Relaxed point defects in TiSi (Pnma)

Each is one defect in a periodic cell, named by the atoms that it adds and removes. Nearby atoms may have rearranged, and its site needn't be the most stable one. Unless it was free, the lattice is the bulk crystal's, which may come from another functional.

One interstitial Si atom (Si33Ti32), relaxed in r2SCAN with the lattice free:
65
Lattice="-0.0524 0 -9.9825 -6.5343 -7.3347 4.9568 -6.5343 7.3348 4.9567" pbc="T T T"
Ti -2.175 0.894 -8.16
Si -2.995 -2.751 -5.728
Si -3.018 0.916 -5.74
Ti -1.189 -0.92 -5.623
Ti -5.438 -2.771 -4.379
Ti -5.41 0.923 -4.363
Ti -5.41 4.562 -4.363
Si -3.628 -0.885 -4.312
Si -3.57 2.742 -4.284
Si -6.929 -4.593 -3.277
Si -6.864 -0.907 -3.268
Si -6.863 6.391 -3.268
Ti -8.71 -2.745 -3.204
Ti -8.671 0.926 -3.204
Ti -2.105 0.911 -3.165
Ti -8.671 4.558 -3.204
Si -6.812 2.742 -3.133
Ti -4.716 -4.593 -1.899
Ti -4.45 -0.926 -1.876
Ti -4.431 2.742 -1.865
Si -6.35 -6.468 -1.832
Si -6.35 -2.718 -1.832
Si -6.27 0.894 -1.775
Si -6.27 4.59 -1.775
Si -9.552 -2.766 -0.783
Si -9.529 0.901 -0.771
Si -2.984 0.903 -0.752
Ti -7.713 -4.593 -0.687
Si -2.959 -2.757 -0.748
Ti -7.723 -0.931 -0.666
Ti -1.126 -0.912 -0.666
Ti -7.706 2.742 -0.639
Ti -5.353 -2.799 0.559
Si -10.163 -0.965 0.645
Ti -11.973 0.921 0.578
Ti -5.372 0.902 0.616
Ti -5.372 4.583 0.616
Si -3.542 -0.929 0.692
Si -10.122 2.742 0.65
Si -3.55 2.742 0.693
Si -6.807 -4.593 1.72
Si -6.717 -1.007 1.722
Ti -8.581 0.618 1.749
Si -6.766 2.742 1.749
Ti -8.581 4.867 1.749
Si -6.717 6.491 1.722
Ti -8.639 -2.762 1.791
Si -8.937 2.742 2.707
Ti -4.379 -4.593 3.104
Ti -4.375 -0.955 3.106
Ti -10.984 -0.924 3.081
Ti -4.401 2.742 3.108
Si -6.212 -6.394 3.184
Si -6.212 -2.791 3.184
Si -6.171 0.85 3.176
Si -6.171 4.634 3.176
Si -9.518 -2.753 4.205
Si -9.494 0.907 4.209
Ti -7.694 -4.593 4.283
Ti -7.66 -0.938 4.291
Ti -7.399 2.742 4.473
Ti -11.887 0.949 5.516
Si -10.076 -0.921 5.649
Si -10.047 2.742 5.653
Ti -10.909 -0.895 8.063
